Relaxed structures from a DFT study of the aqueous cleavage of the Si-O bond of Si(OH)3-OC2H5 (a cluster model of deposited SiO2) by acid hydrolysis with H3O⁺; 3 further explicit waters

They can include metastable forms and fragments. Learned potentials proposed many of the starting structures.

The reactants' complex (2 C, 17 H, 8 O and 1 Si atoms, charge +1, singlet), relaxed in B3LYP-D4 in a continuum of water:
28
pbc="F F F"
C 1.121 -1.963 -1.596
C -0.118 -1.31 -2.179
O -0.653 -0.292 -1.298
Si -0.175 1.269 -1.19
O -1.261 2.028 -0.215
O -0.182 1.869 -2.708
O 1.288 1.476 -0.526
O -0.875 2.116 2.504
O 2.099 -0.284 1.402
O -0.232 -0.346 2.615
O -1.739 -1.475 0.902
H 0.908 -2.39 -0.603
H 1.453 -2.777 -2.259
H 1.947 -1.242 -1.499
H -0.925 -2.045 -2.312
H 0.093 -0.857 -3.16
H -2.193 2.06 -0.48
H 0.221 2.73 -2.892
H 1.606 0.868 0.185
H -1.696 2.337 2.972
H -1.083 2.198 1.542
H -0.512 0.65 2.63
H 2.849 -0.022 1.96
H 2.36 -1.124 0.989
H 0.686 -0.373 2.196
H -0.873 -0.823 1.953
H -2.673 -1.231 1.004
H -1.44 -1.046 0.062

The products' complex (2 C, 17 H, 8 O and 1 Si atoms, charge +1, singlet), relaxed in B3LYP-D4 in a continuum of water:
28
pbc="F F F"
C 0.329 -2.442 -1.003
C 1.469 -1.718 -1.685
O 1.434 -0.315 -1.315
Si 0.135 0.415 2.212
O -1.098 -0.585 1.788
O 1.479 0.218 1.336
O -0.415 1.944 1.961
O -0.726 1.075 -1.792
O -2.602 -0.016 -0.454
O -0.326 3.219 -0.469
O 0.455 0.127 3.786
H 0.341 -3.501 -1.303
H 0.424 -2.393 0.092
H -0.643 -2.013 -1.291
H 1.386 -1.788 -2.782
H 2.444 -2.13 -1.381
H -0.979 -1.544 1.877
H 1.447 0.033 0.362
H -1.166 2.268 2.483
H -0.548 1.969 -1.305
H 0.1 0.505 -1.652
H -1.502 0.612 -1.29
H -2.931 -0.835 -0.857
H -2.145 -0.294 0.374
H -0.297 2.859 0.449
H 0.546 3.615 -0.625
H 2.181 0.147 -1.729
H 1.206 0.567 4.212

An intermediate (2 C, 17 H, 8 O and 1 Si atoms, charge +1, singlet), relaxed in B3LYP-D4 in a continuum of water:
28
pbc="F F F"
C -2.746 1.366 -2.088
C -2.345 0.901 -0.706
O -0.9 0.987 -0.544
Si 0.109 -0.213 0.404
O -0.317 -1.395 -0.657
O -0.834 0.02 1.742
O 1.402 0.766 0.139
O 0.672 -3.827 0.375
O 3.628 -0.368 1.401
O -0.228 3.474 -0.505
O 1.211 -1.458 1.42
H -3.841 1.302 -2.188
H -2.287 0.736 -2.866
H -2.448 2.413 -2.258
H -2.806 1.509 0.086
H -2.61 -0.15 -0.54
H -0.059 -2.317 -0.462
H -0.593 -0.506 2.518
H 2.271 0.52 0.513
H -0.595 3.933 -1.279
H 1.365 -4.354 -0.054
H 0.117 -4.461 0.858
H 4.359 -0.776 0.909
H 4.02 -0.014 2.215
H -0.592 1.96 -0.534
H 0.733 3.596 -0.572
H 2.175 -1.224 1.512
H 1.139 -2.419 1.163
